Relaxed point defects in Sr2Pt4In3 (Cmce)

Each is one defect in a periodic cell, named by the atoms that it adds and removes. Nearby atoms may have rearranged, and its site needn't be the most stable one. Unless it was free, the lattice is the bulk crystal's, which may come from another functional.

One Sr vacancy (In18Pt24Sr11), relaxed in PBEsol:
53
Lattice="-3.0035 8.3347 -7.5719 6.007 0 15.1437 12.014 0 7.5719" pbc="T T T"
Pt -0.009 5.507 -3.68
Sr -0.018 6.67 -0.682
Sr 5.952 6.681 -0.712
Pt 2.952 5.45 -0.084
In 2.994 8.312 0
Pt 7.358 7.036 1.825
In 7.496 4.329 1.891
In 4.475 4.356 1.923
Pt 1.506 7.058 1.909
Pt 4.464 7.112 1.915
In 1.445 4.232 2.011
Sr 6.016 1.632 3.092
Pt 3.052 2.809 3.721
In 2.982 0.031 3.776
Pt 6.005 5.521 3.91
Sr 9.013 6.916 4.338
Sr 2.999 6.709 4.525
In 10.488 4.003 5.645
Pt 4.535 1.214 5.666
Pt 7.54 1.229 5.702
In 4.519 3.989 5.704
In 7.537 4.011 5.65
Sr 6.056 6.726 6.828
Pt 2.989 5.506 7.464
Pt 9.043 5.504 7.462
In 12.006 0.025 7.719
Pt 6.048 2.816 7.674
Pt 11.985 2.863 7.674
Sr 9.058 1.638 8.303
In 4.514 4.316 9.435
Pt 4.65 7.027 9.383
In 7.522 4.37 9.452
Pt 7.524 7.128 9.462
Pt 10.498 7.089 9.473
In 10.535 4.268 9.555
Sr 5.993 1.64 10.653
In 9.006 0.038 11.348
Pt 8.942 2.818 11.274
Pt 11.999 5.554 11.494
Sr 8.986 6.674 12.058
Pt 10.529 1.225 13.216
Pt 13.434 1.24 13.181
In 10.503 3.961 13.216
In 13.493 3.972 13.222
Pt 7.444 1.19 13.269
In 7.478 3.965 13.257
In 12.018 0.008 15.131
Pt 11.982 2.846 15.256
Sr 14.993 1.642 15.768
Sr 8.976 1.658 15.834
Pt 15.02 2.816 18.785
In 15.023 0.019 18.914
Pt 16.543 1.207 20.85
